Relaxed structures: Fm-3m NbN(100) on Fm-3m NaF(100)

1 cell of NbN(100) on 1 of NaF(100), with [01-1] along [011]; the film is strained by +3.2% and +3.2% in the plane and −0.9% along its normal. The learned potential PET-MAD placed the film on the substrate, for up to three pairs of terminations. DFT then relaxed up to 6 Å on each side of the interface, with the rest of the substrate held and the rest of the film rigid, and the same atoms of each slab alone.

The slab of Fm-3m NaF(100) alone (8 F and 8 Na atoms), relaxed in r2SCAN+rVV10:
16
Lattice="3.2144 0 0 0 3.2144 0 0 0 30.24" pbc="T T F"
Na 1.608 1.604 7.134
F 0.002 3.213 7.097
Na 0.006 0.003 9.408
F 1.615 1.611 9.414
F 0 0 11.702
Na 1.607 1.607 11.702
Na 0 0 13.975
F 1.607 1.607 13.975
F 0 0 16.248
Na 1.607 1.607 16.248
Na 0.003 0.002 18.537
F 1.61 1.609 18.537
F 0.004 0.002 20.827
Na 1.611 1.61 20.83
Na 0.002 0.001 23.111
F 1.61 1.609 23.128

The strained slab of Fm-3m NbN(100) alone (6 N and 6 Nb atoms), relaxed in r2SCAN+rVV10:
12
Lattice="3.2144 0 0 0 3.2144 0 0 0 25.6" pbc="T T F"
N 0.001 3.123 7.253
Nb 1.61 1.548 7.537
Nb 3.209 2.858 9.503
N 1.602 1.256 9.601
N 3.212 3.115 11.684
Nb 1.604 1.556 11.784
N 1.606 1.125 13.868
Nb 3.213 2.733 13.868
N 0.008 2.746 16.011
Nb 1.614 1.136 16.156
Nb 0.004 2.741 18.07
N 1.616 1.136 18.329
